Relaxed structures from a DFT study of the etch step (*Si)2(*SiF)GeF + HF(g) → (*Si)2GeF2 + *SiHF (HF breaking the Ge-Si dimer bond; Ge in place of the reacting Si atom) on Si(100)-(2×1), with one F on each dimer atom

They can include metastable forms and reference structures, such as a clean host or a free molecule. Learned potentials proposed many of the starting structures, and made any amorphous part.

A slab (F9GeH17Si55), relaxed in r2SCAN+rVV10 with the first 32 atoms held:
82
Lattice="10.8715 0 0 0 10.8715 0 0 0 25" pbc="T T F"
H 0.806 0.806 6.004
H 6.24 0.804 6
H 1.912 1.912 6.004
H 7.35 1.914 6
H 3.523 3.523 6.004
H 8.957 3.522 6
H 4.63 4.63 6.004
H 10.068 4.632 6
H 0.804 6.24 6
H 6.241 6.241 6.004
H 1.914 7.35 6
H 7.348 7.348 6.004
H 3.522 8.957 6
H 8.959 8.959 6.004
H 4.632 10.068 6
H 10.066 10.066 6.004
Si 0 0 6.927
Si 5.436 0 6.927
Si 2.718 2.718 6.927
Si 8.154 2.718 6.927
Si 0 5.436 6.927
Si 5.436 5.436 6.927
Si 2.718 8.154 6.927
Si 8.154 8.154 6.927
Si 4.077 1.359 8.286
Si 9.513 1.359 8.286
Si 1.359 4.077 8.286
Si 6.795 4.077 8.286
Si 4.077 6.795 8.286
Si 9.513 6.795 8.286
Si 1.359 9.513 8.286
Si 6.795 9.513 8.286
Si 8.133 0.023 9.644
Si 5.452 2.703 9.648
Si 10.851 2.738 9.641
Si 8.174 5.415 9.639
Si 2.7 5.455 9.646
Si 0.022 8.133 9.643
Si 5.418 8.168 9.641
Si 2.738 10.851 9.64
Si 1.357 1.357 10.926
Si 4.077 4.083 10.945
Si 6.799 6.791 10.929
Si 9.515 9.514 10.925
Si 6.794 1.365 11.072
Si 9.508 4.076 11.065
Si 1.361 6.792 11.073
Si 4.077 9.508 11.06
Si 8.157 8.156 12.248
Si 0 0 12.256
Si 2.707 2.717 12.258
Si 5.449 5.439 12.273
Si 5.435 10.864 12.448
Si 8.152 2.727 12.469
Si 10.856 5.441 12.457
Si 2.72 8.156 12.461
Si 9.56 1.295 13.724
Si 4.014 1.398 13.711
Si 1.357 3.99 13.721
Si 4.165 6.775 13.731
Si 9.444 6.854 13.726
Si 6.851 9.453 13.712
Si 1.301 9.566 13.726
Si 6.754 4.145 13.76
Si 2.215 0.494 14.932
Si 0.485 2.188 14.943
Si 4.977 3.151 14.937
Ge 3.241 4.889 14.876
Si 10.365 8.655 14.926
Si 8.648 10.363 14.922
Si 7.657 5.957 14.975
Si 5.951 7.681 14.968
F 2.613 0.105 16.433
F 0.102 2.58 16.446
F 5.324 2.683 16.422
F 8.145 5.565 16.444
F 5.534 8.214 16.415
F 10.756 8.268 16.429
F 8.255 10.754 16.424
F 2.877 5.332 16.572
F 5.376 5.494 16.983
H 4.448 5.521 17.149

A slab (F9GeH17Si55), relaxed in r2SCAN+rVV10 with the first 32 atoms held:
82
Lattice="10.8715 0 0 0 10.8715 0 0 0 25" pbc="T T F"
H 0.806 0.806 6.004
H 6.24 0.804 6
H 1.912 1.912 6.004
H 7.35 1.914 6
H 3.523 3.523 6.004
H 8.957 3.522 6
H 4.63 4.63 6.004
H 10.068 4.632 6
H 0.804 6.24 6
H 6.241 6.241 6.004
H 1.914 7.35 6
H 7.348 7.348 6.004
H 3.522 8.957 6
H 8.959 8.959 6.004
H 4.632 10.068 6
H 10.066 10.066 6.004
Si 0 0 6.927
Si 5.436 0 6.927
Si 2.718 2.718 6.927
Si 8.154 2.718 6.927
Si 0 5.436 6.927
Si 5.436 5.436 6.927
Si 2.718 8.154 6.927
Si 8.154 8.154 6.927
Si 4.077 1.359 8.286
Si 9.513 1.359 8.286
Si 1.359 4.077 8.286
Si 6.795 4.077 8.286
Si 4.077 6.795 8.286
Si 9.513 6.795 8.286
Si 1.359 9.513 8.286
Si 6.795 9.513 8.286
Si 8.132 0.021 9.643
Si 5.45 2.701 9.645
Si 10.855 2.736 9.643
Si 8.177 5.415 9.64
Si 2.698 5.454 9.644
Si 0.021 8.13 9.643
Si 5.417 8.173 9.642
Si 2.738 10.854 9.641
Si 1.364 1.359 10.933
Si 4.071 4.078 10.941
Si 6.8 6.795 10.925
Si 9.512 9.51 10.925
Si 6.789 1.361 11.068
Si 9.517 4.078 11.066
Si 1.359 6.789 11.072
Si 4.076 9.516 11.065
Si -0.001 10.868 12.249
Si 2.709 2.721 12.276
Si 5.441 5.443 12.253
Si 8.155 8.154 12.256
Si 5.428 0.003 12.462
Si 8.153 2.721 12.451
Si -0.001 5.432 12.47
Si 2.718 8.156 12.453
Si 9.56 1.297 13.708
Si 4.014 1.413 13.744
Si 6.743 4.137 13.719
Si 4.157 6.769 13.713
Si 9.453 6.85 13.73
Si 6.852 9.462 13.72
Si 1.295 9.558 13.721
Si 1.386 4 13.754
Si 2.191 0.495 14.92
Si 0.468 2.196 14.946
Si 7.647 5.941 14.933
Si 5.947 7.666 14.932
Si 10.36 8.659 14.931
Si 8.652 10.373 14.92
Si 4.99 3.179 14.961
Ge 3.249 4.929 14.95
F 2.584 0.074 16.436
F 10.867 2.545 16.433
F 5.502 2.748 16.413
F 8.035 5.548 16.436
F 5.554 8.066 16.432
F 10.747 8.289 16.439
F 8.264 10.768 16.424
F 2.81 5.481 16.544
F 2.774 2.665 17.026
H 2.875 1.82 17.401

A slab (F9GeH17Si55), relaxed in r2SCAN+rVV10 with the first 32 atoms held:
82
Lattice="10.8715 0 0 0 10.8715 0 0 0 25" pbc="T T F"
H 0.806 0.806 6.004
H 6.24 0.804 6
H 1.912 1.912 6.004
H 7.35 1.914 6
H 3.523 3.523 6.004
H 8.957 3.522 6
H 4.63 4.63 6.004
H 10.068 4.632 6
H 0.804 6.24 6
H 6.241 6.241 6.004
H 1.914 7.35 6
H 7.348 7.348 6.004
H 3.522 8.957 6
H 8.959 8.959 6.004
H 4.632 10.068 6
H 10.066 10.066 6.004
Si 0 0 6.927
Si 5.436 0 6.927
Si 2.718 2.718 6.927
Si 8.154 2.718 6.927
Si 0 5.436 6.927
Si 5.436 5.436 6.927
Si 2.718 8.154 6.927
Si 8.154 8.154 6.927
Si 4.077 1.359 8.286
Si 9.513 1.359 8.286
Si 1.359 4.077 8.286
Si 6.795 4.077 8.286
Si 4.077 6.795 8.286
Si 9.513 6.795 8.286
Si 1.359 9.513 8.286
Si 6.795 9.513 8.286
Si 8.131 0.021 9.643
Si 5.451 2.701 9.647
Si 10.855 2.737 9.643
Si 8.177 5.415 9.639
Si 2.699 5.453 9.645
Si 0.021 8.13 9.643
Si 5.417 8.173 9.642
Si 2.737 10.855 9.64
Si 1.362 1.36 10.933
Si 4.071 4.076 10.944
Si 6.801 6.793 10.924
Si 9.511 9.51 10.924
Si 6.791 1.362 11.071
Si 9.516 4.077 11.065
Si 1.359 6.788 11.072
Si 4.077 9.519 11.061
Si 10.869 10.869 12.247
Si 2.707 2.718 12.279
Si 5.443 5.442 12.254
Si 8.155 8.153 12.255
Si 2.716 8.163 12.447
Si 5.429 0.004 12.463
Si 8.159 2.718 12.455
Si 10.869 5.429 12.47
Si 9.57 1.297 13.717
Si 4.011 1.406 13.749
Si 6.755 4.14 13.724
Si 4.158 6.781 13.702
Si 9.457 6.852 13.729
Si 6.854 9.463 13.72
Si 1.299 9.57 13.715
Si 1.377 3.993 13.756
Si 4.973 3.2 14.928
Ge 3.239 4.945 14.925
Si 7.651 5.949 14.936
Si 5.947 7.669 14.932
Si 10.37 8.66 14.927
Si 8.657 10.371 14.92
Si 2.208 0.478 14.957
Si 0.48 2.185 14.967
F 0.002 2.57 16.442
F 5.381 2.815 16.444
F 8.032 5.555 16.441
F 5.555 8.061 16.434
F 10.755 8.282 16.433
F 2.619 10.835 16.416
F 8.26 10.767 16.422
F 2.868 5.487 16.543
F 2.749 2.668 16.999
H 3.566 2.586 17.433

A slab (F9GeH17Si55), relaxed in r2SCAN+rVV10 with the first 32 atoms held:
82
Lattice="10.8715 0 0 0 10.8715 0 0 0 25" pbc="T T F"
H 0.806 0.806 6.004
H 6.24 0.804 6
H 1.912 1.912 6.004
H 7.35 1.914 6
H 3.523 3.523 6.004
H 8.958 3.522 6
H 4.63 4.63 6.004
H 10.068 4.632 6
H 0.804 6.24 6
H 6.241 6.241 6.004
H 7.348 7.348 6.004
H 1.914 7.35 6
H 3.522 8.958 6
H 8.959 8.959 6.004
H 4.632 10.068 6
H 10.066 10.066 6.004
Si 0 0 6.927
Si 5.436 0 6.927
Si 2.718 2.718 6.927
Si 8.154 2.718 6.927
Si 0 5.436 6.927
Si 5.436 5.436 6.927
Si 2.718 8.154 6.927
Si 8.154 8.154 6.927
Si 4.077 1.359 8.286
Si 9.513 1.359 8.286
Si 1.359 4.077 8.286
Si 6.795 4.077 8.286
Si 4.077 6.795 8.286
Si 9.513 6.795 8.286
Si 1.359 9.513 8.286
Si 6.795 9.513 8.286
Si 8.136 0.018 9.649
Si 5.458 2.696 9.645
Si 10.865 2.731 9.642
Si 8.161 5.422 9.636
Si 2.694 5.46 9.641
Si 0.018 8.136 9.648
Si 5.423 8.161 9.642
Si 2.732 10.864 9.636
Si 4.074 4.08 10.923
Si 9.514 9.512 10.944
Si 1.372 1.365 10.956
Si 9.504 4.075 11.032
Si 6.789 6.782 10.955
Si 4.08 9.521 11.032
Si 6.795 1.359 11.076
Si 1.36 6.794 11.074
Si 0.008 0.002 12.274
Si 2.746 2.736 12.283
Si 5.418 5.407 12.282
Si 8.152 8.146 12.274
Si 8.171 2.731 12.445
Si 10.833 5.432 12.431
Si 2.723 8.193 12.431
Si 5.423 10.855 12.445
Si 9.555 1.297 13.731
Si 4.023 1.395 13.729
Si 1.32 3.963 13.684
Si 6.759 4.131 13.729
Si 4.191 6.834 13.684
Si 9.465 6.851 13.744
Si 6.858 9.471 13.732
Si 1.304 9.561 13.744
Si 2.218 0.489 14.947
Ge 2.64 5.514 14.915
Si 7.665 5.936 14.947
Si 10.37 8.656 14.946
Si 8.67 10.356 14.931
Si 0.477 2.179 14.959
Si 5.975 7.677 14.959
Si 5.532 2.623 15.056
F 6.626 1.528 15.517
F 1.475 6.68 15.517
H 4.95 3.203 16.282
F 2.631 0.115 16.448
F 3.285 4.87 16.39
F 8.039 5.523 16.447
F 0.1 2.605 16.453
F 5.549 8.054 16.453
F 10.625 8.401 16.501
F 8.377 10.649 16.474
